Relaxed structures: bilayer TaTcTe4

The layers stand free in vacuum.

One layer alone (2 Ta, 2 Tc and 8 Te atoms), relaxed in r2SCAN+rVV10:
12
Lattice="3.5404 0 0 0 12.6575 0 0 0 25.92" pbc="T T F"
Te 0 4.201 14.373
Te 0 10.37 14.431
Te 1.77 0.965 14.922
Te 1.77 7.367 14.999
Ta 1.77 3.534 16.347
Tc 1.77 9.764 16.359
Tc 0 5.867 16.523
Ta 0 12.097 16.534
Te 0 8.264 17.883
Te 0 2.009 17.96
Te 1.77 5.261 18.451
Te 1.77 11.43 18.509
